Relaxed surfaces of Pr7In3O2 (Cmmm)

Miller indices refer to the conventional cell with roughly a = 5.1 Å, b = 25.4 Å, c = 4.9 Å. A slab's termination, or an adsorbate's site, needn't be the most stable one. Unless it was free, the lattice is the bulk crystal's, which may come from another functional.

A (010) slab (3 In, 2 O and 7 Pr atoms), relaxed in RPBE:
12
Lattice="4.9699 0 0 0 5.127 0 0 0 25.9129" pbc="T T F"
Pr 0 0 7.833
In 2.485 2.563 8.096
O 0 0 10.325
Pr 2.485 0 10.4
Pr 0 2.563 10.418
Pr 0 0 12.956
In 2.485 2.563 12.956
Pr 2.485 0 15.513
Pr 0 2.563 15.494
O 0 0 15.588
In 2.485 2.563 17.817
Pr 0 0 18.08

A (010) slab with N added as an adsorbate (3 In, 1 N, 2 O and 7 Pr atoms), relaxed in RPBE with the first 7 atoms held:
13
Lattice="4.9699 0 0 0 5.127 0 0 0 25.9129" pbc="T T F"
Pr 0 0 6.583
In 2.485 2.563 6.846
O 0 0 9.075
Pr 2.485 0 9.15
Pr 0 2.563 9.168
Pr 0 0 11.706
In 2.485 2.563 11.706
Pr 0 2.563 14.187
O 0 0 14.385
Pr 2.485 0 14.4
In 2.484 2.563 16.593
N 2.484 0 16.769
Pr 4.969 0 17.017

A (010) slab with N added as an adsorbate (3 In, 1 N, 2 O and 7 Pr atoms), relaxed in RPBE with the first 7 atoms held:
13
Lattice="4.9699 0 0 0 5.127 0 0 0 25.9129" pbc="T T F"
Pr 0 0 6.583
In 2.485 2.563 6.846
O 0 0 9.075
Pr 2.485 0 9.15
Pr 0 2.563 9.168
Pr 0 0 11.706
In 2.485 2.563 11.706
Pr 4.967 2.577 14.183
O 4.963 0.017 14.398
Pr 2.48 5.115 14.382
In 2.476 2.588 16.58
N 2.481 0.285 16.746
Pr 4.966 0.029 16.976
